Relaxed structures: Pca21 HfO2(110) on Cc Cu2GeS3(010)

2 cells of HfO2(110) on 2 of Cu2GeS3(010), with [1-10] along [101]; the film is strained by +3.7% and +2.7% in the plane and −1.8% along its normal. The learned potential PET-MAD placed the film on the substrate, for up to three pairs of terminations. DFT then relaxed up to 6 Å on each side of the interface, with the rest of the substrate held and the rest of the film rigid, and the same atoms of each slab alone.

The strained slab of Pca21 HfO2(110) alone (40 Hf and 80 O atoms), relaxed in r2SCAN+rVV10:
120
Lattice="-4.3048 6.0674 0 -8.4963 -6.0674 0 0 0 30.24" pbc="T T F"
O -8.284 -4.539 6.959
O -4.036 -1.505 6.959
O -8.951 0.462 6.954
O -4.703 3.495 6.954
O -11.284 -1.029 7.193
O -7.036 2.004 7.193
Hf -7.058 -0.133 7.418
Hf -8.931 2.737 7.44
Hf -2.81 2.901 7.417
Hf -4.683 5.771 7.44
O -6.646 -2.2 7.478
O -2.398 0.834 7.478
O -9.561 -2.441 8.248
O -5.313 0.592 8.248
Hf -7.854 -3.499 8.642
Hf -3.605 -0.465 8.641
Hf -10.075 -0.314 8.655
Hf -5.826 2.72 8.655
O -10.052 1.818 8.966
O -5.804 4.851 8.966
O -7.934 -0.295 9.139
O -12.24 0.384 9.144
O -3.685 2.739 9.139
O -7.992 3.418 9.144
O -6.985 -2.493 10.442
O -2.737 0.54 10.442
O -10.405 -1.237 10.482
O -6.156 1.797 10.482
O -9.221 -3.89 10.659
O -4.973 -0.856 10.659
Hf -4.956 -3.133 10.783
Hf -0.708 -0.1 10.783
Hf -6.952 -0.192 10.926
Hf -2.704 2.841 10.926
O -8.785 1.007 11.32
O -4.537 4.041 11.32
O -7.492 -5.342 11.848
O -3.244 -2.308 11.848
Hf -8.021 -3.245 12.273
Hf -3.773 -0.212 12.273
Hf -10.127 -0.319 12.388
Hf -5.879 2.714 12.388
O -7.977 -1.112 12.5
O -3.728 1.922 12.5
O -5.899 -3.123 12.639
O -1.651 -0.09 12.639
O -10.194 -2.478 12.665
O -5.946 0.555 12.665
O -9.225 0.674 14.025
O -4.977 3.707 14.025
O -8.382 -4.147 14.055
O -4.134 -1.113 14.055
O -11.46 -0.705 14.19
O -7.212 2.329 14.19
Hf -7.168 0.02 14.306
Hf -2.919 3.054 14.306
Hf -4.931 -3.092 14.422
Hf -0.683 -0.058 14.422
O -6.743 -1.909 14.863
O -2.495 1.125 14.863
O -9.738 -2.18 15.377
O -5.49 0.853 15.377
Hf -10.261 -0.088 15.825
Hf -6.013 2.945 15.825
Hf -8.062 -3.23 15.94
Hf -3.814 -0.196 15.94
O -5.912 -4.023 16.051
O -1.663 -0.989 16.051
O -8.129 -5.389 16.217
O -3.881 -2.355 16.217
O -8.139 0.033 16.19
O -3.891 3.067 16.19
O -7.16 -2.237 17.577
O -10.622 -0.99 17.606
O -2.912 0.797 17.577
O -6.374 2.043 17.606
O -9.395 -3.616 17.742
O -5.147 -0.582 17.742
Hf -5.103 -2.89 17.858
Hf -0.854 0.144 17.858
Hf -7.171 0.065 17.974
Hf -2.922 3.099 17.974
O -8.983 1.248 18.415
O -4.735 4.282 18.415
O -7.678 -5.091 18.935
O -3.43 -2.058 18.935
Hf -8.2 -2.945 19.32
Hf -3.951 0.088 19.32
Hf -10.312 -0.105 19.462
Hf -6.064 2.929 19.462
O -8.173 -0.861 19.588
O -3.925 2.173 19.588
O -6.07 -2.858 19.769
O -10.37 -2.233 19.802
O -1.822 0.176 19.769
O -6.122 0.8 19.802
O -8.624 -3.862 21.106
O -4.376 -0.829 21.106
O -9.456 0.944 21.108
O -5.208 3.978 21.108
O -11.624 -0.497 21.286
O -7.376 2.536 21.286
Hf -5.088 -2.854 21.588
Hf -0.84 0.179 21.588
Hf -7.356 0.307 21.622
Hf -3.108 3.341 21.622
O -6.928 -1.66 22.004
O -2.68 1.374 22.004
Hf -8.18 -3.093 22.827
O -9.986 -2.009 22.797
Hf -3.932 -0.059 22.827
Hf -10.403 0.276 22.812
O -5.738 1.025 22.797
Hf -6.155 3.31 22.812
O -6.155 -3.752 23.064
O -1.907 -0.718 23.064
O -8.22 -5.081 23.297
O -3.971 -2.047 23.297
O -8.482 0.246 23.296
O -4.234 3.28 23.296

The interface (32 Cu, 16 Ge, 40 Hf, 80 O and 48 S atoms), relaxed in r2SCAN+rVV10:
216
Lattice="-4.3048 6.0674 0 -8.4963 -6.0674 0 0 0 53.76" pbc="T T F"
S -10.55 -0.777 7.143
S -4.15 -0.777 7.143
S -8.415 -3.732 7.236
S -6.32 2.336 7.236
Ge -10.279 -2.809 7.824
Ge -8.184 3.259 7.824
Cu -12.375 0.239 7.931
Cu -5.974 0.239 7.931
Cu -9.631 -0.06 9.134
Cu -3.231 -0.06 9.134
Cu -7.413 -3.082 9.214
S -9.548 2.242 9.191
S -3.148 2.242 9.191
Cu -5.318 2.985 9.214
S -7.436 -0.78 9.285
S -5.34 5.287 9.285
S -8.486 -3.848 11.11
Cu -10.644 -3.025 11.094
Cu -4.243 -3.025 11.094
S -10.6 -0.742 11.093
S -4.199 -0.742 11.093
Ge -6.319 -0.128 11.063
S -6.39 2.219 11.11
Ge -4.224 5.94 11.063
Ge -7.357 -3.15 13.016
S -7.449 -0.81 12.961
Cu -9.601 -0.001 12.99
Cu -3.2 -0.001 12.99
S -9.55 2.277 12.982
S -3.15 2.277 12.982
Ge -5.261 2.917 13.016
S -5.353 5.258 12.961
S -8.473 -3.805 14.802
Cu -12.768 -0.002 14.81
Cu -6.367 -0.002 14.81
S -6.377 2.263 14.802
Cu -10.616 -3.036 14.855
S -10.626 -0.771 14.863
S -4.225 -0.771 14.863
Cu -8.52 3.032 14.855
Ge -9.51 -0.117 16.649
Ge -3.109 -0.117 16.649
Cu -7.448 -3.034 16.675
S -7.398 -0.757 16.683
S -9.601 2.224 16.704
S -3.2 2.224 16.704
Cu -5.352 3.033 16.675
S -5.302 5.311 16.683
S -10.649 -0.81 18.546
S -4.248 -0.81 18.546
S -8.446 -3.791 18.567
Ge -10.557 -3.15 18.601
Cu -6.4 -0.001 18.575
Cu 0 -0.001 18.575
S -6.35 2.277 18.567
Ge -8.462 2.917 18.601
Cu -7.415 -3.036 20.44
S -7.425 -0.771 20.448
Cu -9.568 -0.002 20.395
Cu -3.167 -0.002 20.395
S -9.578 2.263 20.387
S -3.177 2.263 20.387
Cu -5.32 3.032 20.44
S -5.329 5.297 20.448
Ge -12.71 -0.117 22.234
Ge -6.309 -0.117 22.234
S -8.496 -3.843 22.289
Cu -4.248 -3.034 22.26
S -10.598 -0.757 22.268
S -4.197 -0.757 22.268
S -6.401 2.224 22.289
Cu -2.152 3.033 22.26
S -7.424 -0.798 24.128
Cu -9.532 0.056 24.102
S -3.192 2.229 24.092
S -5.413 5.245 24.119
Ge -7.346 -3.153 24.202
S -9.527 2.32 24.178
Ge -5.282 2.916 24.187
Cu -3.279 -0.043 24.256
Cu -10.604 -2.97 25.863
S -10.637 -0.73 25.914
Cu -6.274 0.032 25.941
Cu -4.28 6.034 25.907
S -8.526 -3.832 25.966
S -6.417 2.284 25.965
Cu -4.274 -3.048 26.13
S -4.168 -0.789 26.255
S -7.563 -0.824 27.625
S -3.186 2.266 27.678
Ge -9.672 -0.007 27.765
Cu -5.34 3.022 27.849
Cu -7.598 -3.11 27.887
Ge -2.968 0.068 27.946
S -5.181 5.332 27.894
S -5.398 -3.833 27.951
O -10.771 -0.667 29.069
O -6.762 2.299 29.177
O -3.592 -0.591 29.576
Hf -6.449 0.314 29.748
Hf -10.441 -2.768 29.79
Hf -8.26 -5.565 29.948
O -8.055 -3.529 29.887
Hf -3.986 -2.653 29.888
O -5.905 -1.68 30.206
O -8.283 0.238 30.187
O -1.719 1.277 30.199
O -3.803 3.399 30.256
O -5.665 1.169 31.426
O -9.192 2.399 31.424
O -4.952 5.459 31.423
O -9.91 -1.842 31.488
Hf -6.91 -2.888 31.614
O -11.219 0.762 31.587
O -6.977 3.82 31.584
Hf -2.668 0.086 31.678
Hf -4.918 3.149 31.842
Hf -9.201 0.137 31.912
O -7.399 -1.036 32.346
O -3.164 1.947 32.369
O -4.364 -0.778 32.74
O -8.631 -3.832 32.757
Hf -12.406 0.172 33.259
Hf -6.023 0.269 33.346
Hf -8.163 3.211 33.253
Hf -10.274 -2.784 33.357
O -8.203 1.082 33.503
O -3.96 4.103 33.474
O -5.972 -2.979 33.574
O -1.728 0.032 33.575
O -5.989 2.412 33.638
O -10.252 -0.61 33.665
O -7.714 -5 35.021
O -3.466 -1.966 35.021
O -6.928 -0.72 34.992
O -2.68 2.314 34.992
O -8.941 -2.375 35.157
O -4.693 0.659 35.157
Hf -8.986 -0.067 35.273
Hf -4.737 2.967 35.273
Hf -6.917 -3.022 35.388
Hf -2.669 0.012 35.388
O -9.41 1.863 35.829
O -5.162 4.896 35.829
O -10.663 -0.899 36.343
O -6.415 2.134 36.343
Hf -10.14 -2.991 36.791
Hf -5.892 0.042 36.791
Hf -12.339 0.15 36.906
Hf -8.091 3.184 36.906
O -5.937 -2.091 37.018
O -1.688 0.943 37.018
O -7.967 -3.758 37.183
O -3.719 -0.725 37.183
O -8.014 -0.08 37.157
O -3.766 2.954 37.157
O -8.993 2.191 38.543
O -4.745 5.224 38.543
O -9.779 -2.09 38.572
O -5.531 0.944 38.572
O -11.006 0.536 38.708
O -6.758 3.569 38.708
Hf -6.746 -3.223 38.824
Hf -2.498 -0.19 38.824
Hf -8.982 -0.111 38.94
Hf -4.734 2.922 38.94
O -7.17 -1.294 39.381
O -2.922 1.739 39.381
O -8.423 -4.056 39.895
O -4.175 -1.023 39.895
Hf -12.206 -0.081 40.343
Hf -7.957 2.953 40.343
Hf -10.099 -3.007 40.458
Hf -5.851 0.027 40.458
O -8.002 0.82 40.569
O -3.753 3.853 40.569
O -5.774 -3.236 40.708
O -10.032 -0.848 40.734
O -1.526 -0.203 40.708
O -5.784 2.186 40.734
O -7.497 -5.291 42.147
O -3.249 -2.257 42.147
O -6.802 -0.937 42.078
O -2.554 2.096 42.078
O -8.775 -2.665 42.244
O -4.527 0.369 42.244
Hf -6.771 -3.361 42.446
Hf -8.835 -0.311 42.378
Hf -2.523 -0.327 42.446
Hf -4.587 2.723 42.378
O -9.206 1.578 43.025
O -4.958 4.612 43.025
O -10.44 -1.175 43.56
O -6.192 1.859 43.56
Hf -10.001 -3.324 43.855
Hf -5.753 -0.291 43.855
O -5.825 -2.381 44.057
O -1.577 0.652 44.057
Hf -12.1 -0.102 44.201
Hf -7.852 2.931 44.201
O -7.838 -4.045 44.327
O -3.59 -1.011 44.327
O -7.883 -0.487 44.275
O -3.635 2.547 44.275
O -9.887 -2.605 45.69
O -5.639 0.428 45.69
Hf -6.406 -3.505 45.751
Hf -8.954 -0.949 45.85
Hf -2.158 -0.471 45.751
O -10.522 0.453 45.809
Hf -4.706 2.084 45.85
O -6.274 3.487 45.809
O -8.759 2.478 45.897
O -4.511 5.512 45.897
O -7.406 -2.029 46.649
O -3.158 1.004 46.649

The strained slab of Pca21 HfO2(110) alone (40 Hf and 80 O atoms), relaxed in r2SCAN+rVV10:
120
Lattice="-4.3048 6.0674 0 -8.4963 -6.0674 0 0 0 30.72" pbc="T T F"
O -11.525 -0.763 6.571
O -7.21 2.125 6.67
Hf -10.922 -2.564 7.317
O -7.76 -3.544 7.372
O -3.429 -0.593 7.359
Hf -8.289 -5.431 7.501
Hf -3.956 -2.477 7.505
O -5.908 -1.619 7.465
Hf -6.746 0.294 7.487
O -1.722 1.493 7.486
O -8.645 -0.011 7.553
O -4.258 3.095 7.574
O -9.269 2.425 8.92
O -5.036 5.503 8.919
Hf -6.948 -2.867 9.038
O -10.251 -1.784 8.969
Hf -2.731 0.167 9.046
O -5.891 1.248 8.989
O -11.321 0.808 9.183
O -7.042 3.793 9.197
Hf -9.339 0.187 9.386
Hf -5.028 3.197 9.387
O -7.388 -0.897 9.611
O -3.233 2.041 9.784
O -8.691 -3.703 10.217
O -4.433 -0.715 10.225
Hf -8.233 -5.858 10.799
Hf -8.268 3.234 10.805
Hf -10.355 -2.755 10.86
Hf -6.07 0.305 10.871
O -8.282 1.107 11.003
O -4.04 4.163 11.011
O -6.045 -2.887 11.095
O -1.788 0.142 11.106
O -10.258 -0.614 11.162
O -6.02 2.431 11.181
O -7.776 -4.953 12.535
O -3.528 -1.919 12.535
O -6.989 -0.673 12.506
O -2.741 2.361 12.506
O -9.003 -2.328 12.671
O -4.755 0.706 12.671
Hf -9.047 -0.02 12.787
Hf -4.799 3.014 12.787
Hf -6.979 -2.975 12.902
Hf -2.731 0.059 12.902
O -9.471 1.91 13.343
O -5.223 4.943 13.343
O -10.725 -0.852 13.857
O -6.476 2.181 13.857
Hf -10.202 -2.944 14.305
Hf -5.954 0.089 14.305
Hf -12.4 0.197 14.42
Hf -8.152 3.231 14.42
O -5.998 -2.044 14.532
O -1.75 0.99 14.532
O -8.028 -3.711 14.697
O -3.78 -0.678 14.697
O -8.076 -0.033 14.671
O -3.827 3.001 14.671
O -9.841 -2.043 16.087
O -5.593 0.991 16.087
O -9.054 2.238 16.057
O -4.806 5.271 16.057
O -11.068 0.583 16.222
O -6.82 3.616 16.222
Hf -6.807 -3.176 16.338
Hf -2.559 -0.143 16.338
Hf -9.044 -0.064 16.454
Hf -4.796 2.969 16.454
O -7.231 -1.247 16.895
O -2.983 1.786 16.895
O -8.485 -4.009 17.409
O -4.237 -0.976 17.409
Hf -12.267 -0.034 17.857
Hf -8.019 3 17.857
Hf -10.161 -2.96 17.972
Hf -5.912 0.074 17.972
O -8.063 0.867 18.083
O -3.815 3.9 18.083
O -5.836 -3.189 18.222
O -10.094 -0.801 18.249
O -1.588 -0.156 18.222
O -5.845 2.233 18.249
O -6.863 -0.89 19.592
O -2.615 2.143 19.592
O -7.558 -5.244 19.66
O -3.31 -2.21 19.66
O -8.836 -2.618 19.758
O -4.588 0.416 19.758
Hf -8.896 -0.264 19.892
Hf -4.648 2.77 19.892
Hf -6.833 -3.314 19.96
Hf -2.584 -0.28 19.96
O -9.268 1.625 20.54
O -5.02 4.659 20.54
O -10.501 -1.128 21.074
O -6.253 1.906 21.074
Hf -10.063 -3.277 21.369
Hf -5.814 -0.244 21.369
O -5.887 -2.334 21.571
O -1.639 0.699 21.571
Hf -12.161 -0.055 21.715
Hf -7.913 2.978 21.715
O -7.899 -3.998 21.841
O -3.651 -0.964 21.841
O -7.944 -0.44 21.789
O -3.696 2.594 21.789
O -9.948 -2.558 23.204
O -5.7 0.475 23.204
Hf -6.468 -3.458 23.265
Hf -2.22 -0.424 23.265
O -10.584 0.5 23.323
O -6.336 3.534 23.323
Hf -9.015 -0.902 23.364
Hf -4.767 2.131 23.364
O -8.82 2.525 23.411
O -4.572 5.559 23.411
O -7.467 -1.982 24.163
O -3.219 1.052 24.163
